Relaxed structures: R-3m Sb(0001) on Fm-3m Ag(111)

4 cells of Sb(0001) on 9 of Ag(111), with [11-20] along [10-1]; the film is strained by +0.0% and +0.0% in the plane and +0.0% along its normal. The learned potential PET-MAD placed the film on the substrate, for up to three pairs of terminations. DFT then relaxed up to 6 Å on each side of the interface, with the rest of the substrate held and the rest of the film rigid, and the same atoms of each slab alone.

The strained slab of R-3m Sb(0001) alone (Sb32), relaxed in r2SCAN+rVV10:
32
Lattice="8.6606 0 0 -4.3303 7.5003 0 0 0 25.92" pbc="T T F"
Sb 2.178 1.144 6.495
Sb 6.508 1.144 6.496
Sb 0.013 4.894 6.496
Sb 4.343 4.894 6.496
Sb 2.186 3.639 8.017
Sb 6.516 3.64 8.017
Sb 0.021 7.389 8.017
Sb 4.351 7.39 8.017
Sb 0.026 2.383 10.322
Sb 4.356 2.383 10.322
Sb -2.139 6.133 10.322
Sb 2.191 6.133 10.322
Sb 2.204 1.125 11.836
Sb 6.534 1.125 11.836
Sb 0.039 4.876 11.836
Sb 4.369 4.876 11.836
Sb 2.204 3.626 14.099
Sb 6.535 3.626 14.099
Sb 0.039 7.376 14.099
Sb 4.369 7.376 14.099
Sb 0.044 2.379 15.588
Sb 4.374 2.379 15.588
Sb -2.121 6.129 15.588
Sb 2.209 6.129 15.588
Sb 2.207 1.13 17.907
Sb 6.537 1.13 17.907
Sb 0.042 4.88 17.907
Sb 4.372 4.88 17.907
Sb 2.205 3.631 19.408
Sb 6.535 3.631 19.408
Sb 0.04 7.381 19.408
Sb 4.37 7.381 19.408
